Relaxed structures: Zn0.6875Cd0.3125Se/Zn0.5625Cd0.1875Mg0.25Se on Zn0.75Cd0.25Se(001)

Each layer is strained to the substrate's lattice, and an alloy is one quasirandom cell.

Bulk Zn0.5625Cd0.1875Mg0.25Se, strained in its (001) plane (3 Cd, 4 Mg, 16 Se and 9 Zn atoms), relaxed in r2SCAN+rVV10:
32
Lattice="8.1515 0 0 0 8.1515 0 0 0 11.7093" pbc="T T T"
Mg 4.023 4.104 0.746
Zn 4.021 8.125 0.74
Zn 0.054 4.101 0.759
Zn 0.049 8.125 0.759
Se 6.18 4.182 2.117
Se 6.11 8.054 2.061
Se 2.037 8.146 2.204
Se 1.97 4.073 2.264
Zn 2.005 2.014 3.613
Cd 6.156 2.02 3.608
Zn 2.011 6.13 3.612
Zn 6.156 6.137 3.593
Se 4.08 6.054 4.929
Se 3.966 2.099 5.046
Se 0.015 6.174 5.046
Se 0.121 1.981 5.164
Zn 0.059 8.123 6.546
Mg 0.053 4.106 6.588
Mg 4.017 4.108 6.593
Cd 4.015 8.117 6.552
Se 6.111 4.141 8.008
Se 6.227 8.101 7.962
Se 2.031 4.076 8.21
Se 1.923 8.138 8.158
Zn 2.001 2.01 9.582
Cd 6.138 2.023 9.556
Zn 2.005 6.128 9.576
Mg 6.142 6.14 9.563
Se 3.969 1.973 11.041
Se 4.01 6.178 10.97
Se 0.095 2.038 11.125
Se 0.066 6.112 11.059

A superlattice of the two layers (10 Cd, 5 Mg, 48 Se and 33 Zn atoms), relaxed in r2SCAN:
96
Lattice="8.1515 0 0 0 8.1515 0 0 0 35.053" pbc="T T T"
Zn 0.011 4.106 0.738
Zn 4.068 4.11 0.738
Zn 0.017 8.125 0.72
Cd 4.079 8.123 0.729
Se 2.038 4.11 2.162
Se 6.117 4.097 2.151
Se 1.928 8.133 2.227
Se 6.24 8.141 2.219
Zn 2.003 2.051 3.547
Zn 6.155 2.051 3.556
Zn 2.005 6.113 3.606
Zn 6.159 6.112 3.612
Se 4.073 1.949 4.871
Se 4.069 6.216 4.933
Se 0.008 2.057 4.996
Se 0.02 6.104 5.059
Zn 0.022 0.03 6.423
Zn 4.052 0.033 6.405
Zn 0.022 4.054 6.429
Cd 4.04 4.058 6.437
Se 6.109 0.008 7.77
Se 2.039 0.113 7.876
Se 6.227 4.077 7.869
Se 1.912 3.974 7.976
Zn 1.987 2.029 9.465
Cd 6.152 2.018 9.482
Cd 1.997 6.142 9.46
Cd 6.168 6.142 9.472
Se 3.961 2.138 10.934
Se 0.103 2.017 11.073
Se 4.08 6.004 11.054
Se 0.009 6.127 11.192
Zn 0.025 0.027 12.53
Cd 4.064 0.031 12.506
Zn 0.022 4.043 12.515
Zn 4.054 4.037 12.506
Se 6.112 4.038 13.906
Se 2.04 4.052 13.944
Se 1.937 0.016 14.038
Se 6.223 0.021 14.002
Zn 2.016 6.093 15.34
Zn 6.142 6.089 15.315
Zn 6.14 2.048 15.385
Zn 2.013 2.052 15.403
Se 4.081 1.992 16.748
Se 4.076 6.146 16.68
Se 8.147 2.057 16.822
Se 0.007 6.085 16.754
Zn 4.062 8.12 18.147
Zn 0.015 4.099 18.204
Mg 4.063 4.095 18.205
Zn 0.013 8.122 18.157
Se 6.115 8.046 19.527
Se 6.181 4.183 19.617
Se 2.037 8.146 19.588
Se 1.97 4.073 19.678
Zn 2.004 2.007 21.035
Zn 2.009 6.138 21.034
Cd 6.157 2.008 21.091
Zn 6.152 6.143 21.084
Se 4.06 6.061 22.4
Se 3.949 2.094 22.51
Se 0.031 6.174 22.518
Se 0.137 1.976 22.631
Zn 0.067 8.121 24.037
Cd 4.011 8.12 24.041
Mg 0.054 4.102 24.062
Mg 4.011 4.106 24.06
Se 6.107 4.136 25.492
Se 6.228 8.095 25.458
Se 2.031 4.075 25.698
Se 1.926 8.138 25.662
Zn 2.005 2.012 27.092
Cd 6.139 2.021 27.062
Zn 2.009 6.124 27.085
Mg 6.143 6.131 27.066
Se 4.014 6.179 28.491
Se 0.098 2.03 28.647
Se 3.97 1.965 28.566
Se 0.067 6.117 28.576
Zn 0.059 4.101 29.99
Mg 4.013 4.1 29.974
Zn 0.054 8.122 30.018
Zn 4.016 8.118 30
Se 6.173 4.182 31.33
Se 6.109 8.046 31.331
Se 1.972 4.08 31.508
Se 2.038 8.145 31.5
Cd 6.148 2.044 32.849
Zn 6.153 6.103 32.848
Zn 2.001 2.047 32.899
Zn 2.009 6.104 32.911
Se 4.098 6.008 34.22
Se 3.982 2.149 34.329
Se 8.139 6.119 34.331
Se 0.09 2.037 34.438
